Relaxed structures: amorphous La54Y24Al22 oxide

A learned potential made each cell by melting and quenching, and DFT then relaxed it at 0 K.

A cell of the glass, with its volume free (Al9La21O60Y10), relaxed in r2SCAN+rVV10:
100
Lattice="11.4284 0 0 0 11.4284 0 0 0 11.4284" pbc="T T T"
Y 4.352 8.698 0.001
Al 9.295 1.102 0.109
O 8.256 6.65 0.109
O 10.444 2.511 0.19
O 7.629 1.829 0.297
O 2.162 5.621 0.549
O 4.958 6.513 0.512
La 1.16 3.49 0.617
La 5.382 2.879 0.869
La 9.037 4.326 0.996
Y 0.685 7.062 1.28
La 10.739 10.042 1.571
La 7.107 10.988 1.604
O 11.041 5.2 1.654
O 5.07 0.846 1.8
O 2.522 8.364 1.798
O 9.498 0.62 1.91
O 6.941 4.615 1.86
La 6.883 7.232 1.862
O 8.578 9.031 1.927
O 5.525 9.254 1.861
O 1.374 1.486 2.111
La 3.07 11.056 2.175
Y 3.542 5.982 2.253
O 3.275 3.53 2.598
O 10.97 8.019 3.098
O 9.313 3.818 3.345
Al 2.061 2.473 3.356
O 1.64 6.24 3.388
O 0.928 10.463 3.357
La 10.399 1.74 3.702
O 4.969 4.984 3.672
O 4.245 7.365 3.894
O 7.339 10.543 3.981
La 10.993 5.491 4.115
Y 2.043 8.336 4.053
Y 9.126 8.897 4.139
O 0.736 3.289 4.174
Al 4.251 3.351 4.233
La 7.232 4.556 4.243
O 7.605 7.218 4.226
O 3.417 10.123 4.44
O 3.173 1.841 4.555
La 5.537 9.231 4.602
O 5.826 2.77 4.865
O 10.04 10.814 4.932
Al 0.357 10.703 4.991
Al 4.255 5.979 5.077
O 3.476 4.342 5.547
La 7.204 0.874 5.597
O 9.235 2.09 5.673
O 0.872 0.709 5.886
O 0.833 9.273 5.896
O 2.978 7.03 6.019
O 9.79 7.762 6.033
O 5.733 5.859 6.084
Y 3.244 0.086 6.22
O 5.372 11.176 6.201
O 8.906 4.993 6.277
O 0.517 5.226 6.324
La 1.522 3.053 6.523
Y 7.704 6.96 6.598
Al 8.94 3.335 6.845
Al 11.091 8.48 6.95
O 6.34 8.654 6.895
Al 1.807 6.185 7.008
O 7.292 3.028 7.424
La 5.041 3.875 7.398
O 3.373 2.013 7.515
O 7.82 0.179 7.825
La 10.344 0.325 7.781
O 10.386 3.103 7.877
O 0.751 7.361 7.866
La 4.364 7.791 7.853
O 2.722 5.108 8.035
O 3.609 10.209 8.113
La 10.49 5.576 8.34
O 10.496 9.443 8.306
Y 5.996 10.5 8.339
O 5.43 6.003 8.739
O 8.498 6.816 8.665
O 0.967 0.207 9.02
Y 7.293 1.999 9.436
La 1.368 9.394 9.538
O 5.514 0.775 9.621
La 3.195 0.953 9.711
O 9.481 1.431 9.683
Al 10.281 3.028 9.78
O 3.139 7.736 9.835
O 8.826 4.119 9.872
O 0.21 4.189 9.909
Y 7.122 5.587 9.98
O 5.873 3.712 10.074
O 6.238 9.044 10.106
La 3.561 5.294 10.194
La 8.82 8.692 10.256
O 3.226 2.957 11.015
O 11.205 8.521 11.223
O 2.92 10.48 11.241
O 9.107 10.766 11.191

A cell of the glass, with its volume free (Al9La22O60Y9), relaxed in r2SCAN+rVV10:
100
Lattice="11.5379 0 0 0 11.5379 0 0 0 11.5379" pbc="T T T"
O 7.82 2.258 0.075
La 1.36 10.572 0.103
O 9.783 8.783 0.287
O 7.838 11.015 0.262
O 0.081 3.236 0.591
La 5.248 3.684 0.564
O 3.573 9.528 0.643
O 10.45 6.014 0.679
O 0.813 8.325 0.689
Al 8.896 5.332 1.048
O 5.445 7.127 1.083
La 7.425 8.838 1.076
La 2.163 2.705 1.55
La 1.31 6.035 1.487
O 2.382 0.383 1.632
La 4.74 11.506 1.592
O 3.335 4.676 1.697
Al 10.936 8.713 1.678
La 9.457 0.428 1.803
O 8.078 6.579 2.046
Al 10.898 3.362 2.217
O 4.638 2.216 2.277
O 9.252 4.022 2.251
Al 6.365 6.274 2.35
O 11.296 10.329 2.416
O 6.183 4.555 2.482
Y 4.078 8.381 2.576
O 5.839 9.765 2.585
O 11.223 1.746 2.872
O 8.606 9.884 2.855
O 7.592 1.114 3.086
O 0.38 4.49 3.133
O 11.05 7.751 3.171
O 2.601 6.933 3.281
La 1.314 0.06 3.764
O 5.622 7.015 3.775
La 7.597 3.182 4.033
O 2.804 9.709 4.038
Al 4.401 1.95 4.052
O 2.66 2.301 4.111
La 4.002 5.103 4.065
La 9.9 5.899 4.088
Y 7.053 10.849 4.179
O 4.857 0.289 4.293
Y 10.068 9.459 4.43
O 5.331 3.126 4.98
O 7.9 5.27 5.022
Y 1.513 7.379 5.162
O 9.022 11.153 5.342
O 10.156 3.257 5.38
O 8.944 7.904 5.436
La 0.992 3.447 5.549
O 2.264 5.322 5.594
Y 6.838 7.106 5.724
O 6.147 9.498 5.73
O 0.626 0.728 5.917
La 4.034 10.19 5.892
O 0.17 9.156 5.999
O 11.127 6.21 6.083
O 4.995 5.758 6.218
Y 9.956 1.21 6.349
O 3.18 8.028 6.452
O 7.943 2.369 6.821
Y 5.724 3.899 7.087
Al 4.285 6.952 7.299
Y 10.275 7.946 7.283
La 9.584 4.49 7.394
O 5.68 0.773 7.599
O 7.364 5.414 7.714
O 5.8 7.767 7.775
La 0.993 10.706 7.77
O 3.848 3.226 7.94
O 0.424 3.494 7.961
La 6.439 10.021 8.141
Al 7.106 1.63 8.163
O 10.593 0.331 8.298
O 8.513 8.865 8.342
O 3.923 10.127 8.634
O 3.789 6.383 8.87
O 9.863 6.449 8.878
La 2.334 4.607 9.083
O 11.448 9.057 9.085
La 3.934 1.287 9.244
O 6.598 2.995 9.235
O 7.73 0.43 9.296
O 9.416 3.237 9.379
La 7.523 6.853 9.363
O 1.708 0.44 9.666
La 11.371 2.124 9.946
La 9.53 10.4 9.92
Al 7.991 3.429 10.323
La 4.168 8.332 10.261
O 6.385 8.837 10.331
Y 11.161 7.215 10.514
O 1.446 6.095 10.634
O 3.194 3.037 10.843
Al 7.13 0.807 10.948
O 5.396 0.926 11.093
O 7.807 4.978 11.189
O 10.824 0.233 11.319

A cell of the glass, with its volume free (Al8La22O60Y10), relaxed in r2SCAN+rVV10:
100
Lattice="11.6813 0 0 0 11.6813 0 0 0 11.6813" pbc="T T T"
La 11.254 5.838 0.141
La 2.793 3.393 0.337
O 8.809 9.836 0.367
O 6.787 4.55 0.748
O 1.037 1.819 0.827
O 10.312 3.696 0.863
La 5.174 10.235 1.062
O 0.554 7.762 1.183
O 10.992 11.032 1.24
Y 1.517 11.506 1.393
O 9.369 7.029 1.467
La 8.662 0.294 1.569
O 6.387 0.416 1.605
O 3.517 8.617 1.681
Y 10.392 8.988 1.949
O 3.629 0.109 2.154
O 4.562 3.634 2.337
Al 6.273 4.223 2.425
O 1.783 4.101 2.469
La 11.614 2.644 2.789
O 6.559 9.226 2.871
Y 5.193 1.46 3.059
La 1.739 7.805 3.222
O 7.044 2.878 3.281
O 9.102 10.268 3.296
O 0.917 0.53 3.412
Al 3.281 4.334 3.359
O 9.696 1.331 3.489
O 6.486 5.635 3.471
La 8.943 5.838 3.467
La 5.06 7.63 3.509
O 3.248 6.019 3.779
O 0.029 9.326 3.757
O 11.14 6.313 3.964
Al 7.818 9.401 4.136
Y 10.817 11.31 4.414
O 3.258 9.082 4.524
O 8.58 7.798 4.646
O 3.197 3.416 4.859
La 2.692 11.312 4.874
O 4.804 0.609 4.971
O 11.274 3.252 5.069
La 8.588 2.397 5.247
La 1.108 5.162 5.315
Y 10.868 7.991 5.46
O 7.231 10.103 5.64
O 8.584 4.685 5.825
O 1.27 7.436 5.788
O 5.388 7.577 5.78
O 10.065 9.888 6.016
O 0.804 0.139 6.206
La 6.461 5.696 6.264
Al 3.729 3.743 6.493
La 3.328 8.091 6.717
O 9.966 1.123 6.768
O 3.251 5.419 6.807
La 5.665 11.326 6.9
O 5.427 3.653 6.971
La 0.239 2.362 7.13
O 7.309 1.544 7.188
O 3.455 10.486 7.16
La 8.153 8.878 7.429
O 0.342 4.78 7.462
O 2.725 2.808 7.642
Y 11.077 10.884 7.568
O 10.41 7.464 7.657
Al 6.247 2.593 8.124
La 9.594 5.204 8.118
O 7.582 6.583 8.05
O 0.704 9.391 8.537
O 6.15 9.473 8.471
O 5.028 1.413 8.629
Y 8.902 1.269 8.778
O 9.217 10.709 8.839
La 2.146 5.257 8.925
O 10.258 3.038 8.957
Al 11.444 7.988 9.001
Al 3.635 2.336 9.097
O 3.991 7.422 9.165
O 11.605 0.535 9.349
O 7.332 3.24 9.346
La 2.367 11.098 9.28
Al 5.11 8.746 9.656
O 4.072 3.856 9.844
O 0.787 6.851 9.856
O 2.613 1.548 10.248
O 10.375 8.4 10.338
O 9.256 5.538 10.512
O 4.065 9.897 10.519
La 5.334 5.652 10.633
O 0.983 4.124 10.733
Y 10.639 10.551 10.747
Y 11.442 2.281 10.773
O 5.959 7.974 11.033
O 9.276 1.392 11.082
La 8.298 7.779 11.195
O 1.307 10.282 11.204
Y 8.449 3.636 11.26
La 2.447 8.105 11.334
O 3.37 5.801 11.603

A cell of the glass, with its volume free (Al9La21O60Y10), relaxed in r2SCAN+rVV10:
100
Lattice="11.5462 0 0 0 11.5462 0 0 0 11.5462" pbc="T T T"
O 11.526 5.151 0.01
O 4.201 8.074 0.09
Al 5.532 9.219 0.208
La 9.852 9.288 0.279
Y 6.859 3.21 0.436
La 3.879 1.066 0.517
O 8.416 4.669 0.665
Al 0.85 6.55 0.682
La 4.147 5.845 0.755
O 2.08 2.595 0.913
O 8.362 7.592 0.906
Y 0.559 0.808 1.134
O 2.314 10.983 1.453
O 7.721 1.489 1.749
O 10.529 2.414 1.698
O 11.34 7.619 1.66
O 2.076 6.001 1.802
O 6.221 9.592 1.799
O 9.968 11.152 1.93
O 5.648 4.004 2.151
Al 9.394 1.245 2.321
La 9.237 6.073 2.401
O 4.53 0.659 2.782
Y 6.557 11.542 2.894
O 4.831 6.492 2.959
La 0.797 3.715 3.129
Al 5.976 5.228 3.396
Al 11.474 7.822 3.427
O 1.041 1.363 3.518
O 7.333 6.296 3.597
Y 6.139 8.247 3.663
La 2.661 10.854 3.843
O 9.874 4.344 3.923
O 9.798 7.99 3.93
O 9.413 1.109 4.079
O 0.453 6.302 4.133
La 2.823 6.771 4.125
O 0.814 9.143 4.128
La 4.474 2.602 4.153
O 4.012 8.89 4.196
La 9.67 10.243 4.297
O 2.87 4.391 4.402
O 7.3 10.122 4.488
O 6.467 1.338 4.727
La 8.214 3.019 4.932
O 5.95 4.36 4.933
O 0.451 3.601 5.554
La 11.488 1.353 5.789
O 5.653 7.621 5.777
La 10.666 5.485 5.941
O 1.596 11.177 5.978
O 3.559 1.902 6.079
Al 4.293 8.715 6.197
O 4.456 10.504 6.195
Y 6.398 11.313 6.278
O 2.677 7.866 6.362
Y 0.833 9.189 6.539
O 10.412 10.368 6.543
O 8.433 4.827 6.582
Y 6.372 5.77 6.716
O 9.309 2.057 6.833
La 2.482 3.829 6.756
O 11.045 7.467 7.387
La 3.071 0.286 7.748
O 4.392 5.583 7.798
O 1.185 1.864 7.893
La 9.193 8.892 8.044
O 7.069 9.998 7.961
O 5.939 0.918 8.117
O 4.538 8.616 8.136
O 1.186 5.205 8.228
Y 8.499 3.359 8.336
O 7.204 7.216 8.283
O 6.304 3.82 8.396
O 1.519 9.864 8.572
La 2.819 7.088 8.7
Al 6.186 8.621 8.665
Al 5.484 2.342 8.942
O 3.884 3.035 8.899
La 11.391 0.133 9.243
Al 4.733 4.674 9.297
Y 11.227 6.29 9.438
O 9.639 4.805 9.461
O 9.281 10.596 9.767
O 9.731 7.772 9.985
La 7.123 11.493 9.998
La 1.776 3.175 10.127
O 2.444 0.609 10.211
O 3.268 5.232 10.222
O 8.347 2.299 10.308
O 6.638 8.813 10.397
La 7.811 6.453 10.578
O 5.655 1.925 10.654
O 11.437 1.904 10.669
O 5.836 4.955 10.731
O 1.262 7.435 10.735
La 2.347 9.737 10.973
O 4.965 10.755 11.102
Y 10.038 3.461 11.313
O 0.194 10.586 11.25

A cell of the glass, with its volume free (Al9La22O60Y9), relaxed in r2SCAN+rVV10:
100
Lattice="11.4774 0 0 0 11.4774 0 0 0 11.4774" pbc="T T T"
La 10.036 1.768 0.284
O 0.489 3.497 0.349
O 7.779 10.851 0.316
O 9.148 4.013 0.408
O 4.309 6.24 0.42
O 5.538 9.217 0.657
Al 9.255 9.99 0.925
O 1.964 7.925 1.192
O 1.645 10.876 1.236
La 2.086 1.712 1.389
Y 7.206 3.824 1.48
O 10.825 6.68 1.63
Al 6.839 9.904 1.587
O 4.175 0.573 1.706
O 6.682 5.915 1.669
O 7.108 1.581 1.835
O 8.252 8.839 1.849
O 10.036 11.168 1.936
La 3.739 9.777 2.033
O 4.995 3.418 2.318
La 10.51 4.449 2.399
Al 0.802 7.329 2.384
O 10.947 2.065 2.735
La 4.571 5.561 2.789
O 6.115 10.617 3.017
Y 0.476 10.671 3.148
O 8.551 3.389 3.216
Y 8.699 1.105 3.345
O 1.654 6.053 3.258
Y 5.231 1.575 3.403
O 0.105 8.546 3.462
O 1.97 1.153 3.666
O 4.901 7.79 3.749
La 9.35 7.796 3.894
O 2.633 9.826 4.06
O 9.826 5.57 4.502
O 8.932 10.612 4.675
O 6.895 1.32 4.822
Y 0.252 1.988 4.817
O 6.264 5.457 4.805
Al 1.716 5.478 4.902
Al 6.085 7.189 4.914
O 7.409 8.267 5.098
Y 6.72 10.379 5.102
O 3.427 5.22 5.23
O 0.27 11.134 5.26
O 0.849 4.061 5.406
La 3.214 8.026 5.365
O 9.645 1.648 5.507
O 4.178 1.962 5.483
La 8.058 3.752 5.466
La 2.748 0.039 5.767
O 1.224 6.74 6.094
Al 9.232 0.057 6.162
O 9.856 7.862 6.411
O 4.917 10.696 6.428
O 5.331 7.46 6.549
Y 2.844 3.338 6.693
O 1.383 1.701 6.757
La 10.555 5.584 6.774
La 0.048 9.314 6.772
O 7.65 11.308 6.984
Y 5.774 1.34 7.116
Y 5.451 5.286 7.057
O 7.965 5.623 7.114
O 2.488 9.146 7.223
O 6.552 3.351 7.325
O 9.685 3.58 7.493
O 10.171 11.088 7.637
La 7.781 7.723 7.664
O 3.467 5.063 8.032
O 4.002 2.225 8.236
La 10.994 1.843 8.297
La 2.004 6.887 8.474
La 4.511 9.821 8.706
O 0.222 8.278 9.011
O 5.933 0.247 9.205
O 1.609 3.011 9.233
O 11.392 5.263 9.232
O 5.957 5.687 9.225
La 8.029 4.141 9.257
O 6.653 8.956 9.258
La 8.153 10.946 9.301
O 2.696 11.387 9.332
Al 2.828 1.662 9.415
O 8.91 1.724 9.705
O 8.507 6.641 9.848
O 3.101 8.238 10.132
La 4.304 4.343 10.194
Al 0.943 4.273 10.311
O 0.101 0.789 10.425
La 1.007 10.16 10.532
O 2.043 5.665 10.673
La 10.477 7.001 10.732
O 6.331 3.33 10.897
O 3.517 2.161 10.98
O 10.172 9.399 11.071
La 6.471 7.195 11.19
La 5.706 1.136 11.418
Al 2.855 7.059 11.435

A cell of the glass, with its volume free (Al9La21O60Y10), relaxed in r2SCAN+rVV10:
100
Lattice="11.5144 0 0 0 11.5144 0 0 0 11.5144" pbc="T T T"
La 1.939 0.554 0.077
La 8.568 4.092 0.139
O 9.094 6.508 0.085
O 1.056 9.49 0.345
La 6.667 0.782 0.381
O 4.093 4.73 0.717
Y 1.54 4.299 0.783
Al 4.992 6.277 0.791
O 3.88 7.588 1.311
La 4.498 9.862 1.537
O 6.983 2.836 1.695
O 6.512 6.103 1.733
O 7.028 9.906 1.693
O 2.533 2.376 1.931
Y 9.267 10.601 1.873
O 11.485 11.483 1.938
Al 0.797 9.816 2.038
O 4.744 0.836 2.128
O 10.648 8.969 2.288
O 2.449 10.924 2.277
La 9.133 7.085 2.412
La 4.787 3.427 2.607
O 9.366 4.714 2.626
Al 3.106 0.985 2.816
O 1.419 5.37 2.852
O 9.324 1.027 3.077
Y 2.793 7.048 3.227
Al 11.106 0.982 3.345
Y 8.315 2.941 3.364
O 1.391 8.811 3.4
Al 6.309 6.048 3.497
O 4.588 5.75 3.61
O 11.495 2.619 3.769
Y 11.143 4.791 3.898
O 4.464 9.238 3.88
O 8.851 9.855 3.948
O 7.325 7.36 4.022
Y 6.678 9.621 4.08
O 6.807 4.502 4.267
O 2.83 0.936 4.539
O 10.395 6.933 4.537
O 6.68 0.244 4.594
Y 10.856 9.139 4.612
O 4.123 3.131 4.748
O 11.343 11.44 4.769
La 2.52 10.26 4.938
O 2.989 7.033 5.424
La 8.845 0.267 5.523
O 8.164 2.551 5.556
La 1.419 2.568 5.796
Y 4.264 5.013 5.794
La 5.137 1.21 5.907
Al 7.225 3.993 5.921
O 11.075 4.335 6.04
O 0.956 9.132 6.248
O 6.809 9.281 6.29
La 8.369 7.419 6.352
O 5.79 6.449 6.565
La 0.881 6.774 6.552
O 9.689 9.521 6.601
O 2.344 4.57 6.705
La 4.57 8.431 6.662
O 8.286 5.067 6.757
O 3.901 10.908 6.886
O 5.916 3.515 6.968
Al 9.946 4.756 7.342
O 0.898 1.378 7.571
O 10.339 6.44 7.716
O 6.451 0.423 7.783
La 0.005 10.697 7.778
O 9.399 0.534 7.917
La 7.948 10.194 8.311
Al 2.318 5.027 8.438
O 2.126 6.797 8.45
La 7.615 2.284 8.658
O 9.538 3.807 8.779
La 6.182 5.843 8.79
O 7.71 7.802 8.825
O 4.391 8.793 8.828
O 0.718 4.505 8.87
O 3.972 4.761 8.907
Y 4.745 10.959 9.118
O 0.089 8.759 9.444
La 11.345 2.469 9.516
La 11.048 6.324 10.034
O 6.615 4.015 10.134
O 0.153 11.482 10.17
O 5.174 1.395 10.274
O 6.587 10.382 10.281
La 2.707 8.055 10.38
Y 4.357 3.375 10.456
O 2.199 2.72 10.68
O 8.404 1.819 10.831
O 5.509 6.935 10.779
Al 11.204 9.841 10.767
O 3.534 10.508 10.969
La 7.462 8.298 11.081
O 1.488 6.22 11.248
O 9.51 9.785 11.288
O 10.998 3.938 11.499
